Relaxed structures from a DFT study of SiH3Cl adsorbed on bare cubic TaN(100), distorted

They can include metastable forms and reference structures, such as a clean host or a free molecule. Learned potentials proposed many of the starting structures, and made any amorphous part.

A slab (ClH3N48SiTa48), relaxed in RPBE with the first 32 atoms held:
101
Lattice="12.5552 0 0 0 12.5552 0 0 0 22.2596" pbc="T T F"
N 0 0 5.059
N 3.139 0 5.059
N 6.277 0 5.059
N 9.416 0 5.059
Ta 1.569 1.569 5.059
Ta 4.708 1.569 5.059
Ta 7.846 1.569 5.059
Ta 10.986 1.569 5.059
N 0 3.139 5.059
N 3.139 3.139 5.059
N 6.277 3.139 5.059
N 9.416 3.139 5.059
Ta 1.569 4.708 5.059
Ta 4.708 4.708 5.059
Ta 7.846 4.708 5.059
Ta 10.986 4.708 5.059
N 0 6.277 5.059
N 3.139 6.277 5.059
N 6.277 6.277 5.059
N 9.416 6.277 5.059
Ta 1.569 7.846 5.059
Ta 4.708 7.846 5.059
Ta 7.846 7.846 5.059
Ta 10.986 7.846 5.059
N 0 9.416 5.059
N 3.139 9.416 5.059
N 6.277 9.416 5.059
N 9.416 9.416 5.059
Ta 1.569 10.986 5.059
Ta 4.708 10.986 5.059
Ta 7.846 10.986 5.059
Ta 10.986 10.986 5.059
N 7.861 10.802 7.124
N 4.694 1.399 7.23
N 10.944 1.387 7.189
N 1.57 1.731 7.229
N 7.882 1.75 7.192
Ta 3.263 3.133 7.205
N 1.576 4.547 7.226
N 7.886 4.524 7.189
N 4.682 4.876 7.222
N 10.947 4.892 7.189
Ta 3.006 6.295 7.207
Ta 9.193 6.284 7.24
N 4.712 7.697 7.187
N 10.939 7.666 7.188
N 1.567 8.023 7.217
N 7.869 8.026 7.196
Ta 3.294 9.416 7.224
N 1.571 10.814 7.216
N 4.716 11.131 7.18
N 10.937 11.169 7.191
Ta 3.009 12.545 7.207
Ta 6.188 3.139 7.293
Ta 9.616 3.138 7.251
Ta 12.408 3.139 7.278
Ta 0.082 6.284 7.297
Ta 6.415 6.304 7.287
Ta 9.58 9.419 7.254
Ta 12.405 9.419 7.28
Ta 6.413 12.521 7.308
Ta 9.193 12.545 7.256
Ta 0.08 12.552 7.293
Ta 6.212 9.415 7.379
Ta 1.441 1.461 9.34
Ta 11.094 1.497 9.324
Ta 4.831 1.695 9.344
Ta 7.724 1.665 9.33
Ta 4.827 4.582 9.337
Ta 7.721 4.62 9.326
Ta 1.442 4.817 9.334
Ta 11.098 4.771 9.321
Ta 1.443 7.746 9.331
Ta 11.092 7.793 9.323
Ta 1.445 11.092 9.33
Ta 11.104 11.057 9.328
N 9.406 6.249 9.403
N 3.088 9.419 9.424
N 3.111 0.008 9.458
N 9.402 0.024 9.46
N 3.14 3.14 9.481
N 9.451 3.143 9.501
N 3.106 6.276 9.457
Ta 7.767 7.92 9.533
Ta 4.813 7.98 9.465
N 9.476 9.426 9.477
Ta 4.803 10.879 9.456
Ta 7.802 10.946 9.524
N 6.226 0.038 9.623
N 6.219 6.253 9.587
N 0.027 3.135 9.671
N 0.021 9.421 9.672
N 12.528 0.003 9.997
N 6.289 3.142 10.031
N 12.519 6.28 9.969
N 6.301 9.446 10.288
H 7.906 11.163 11.308
H 4.572 8.194 11.427
H 4.56 10.688 11.398
Cl 8.067 7.579 11.94
Si 5.591 9.448 11.961
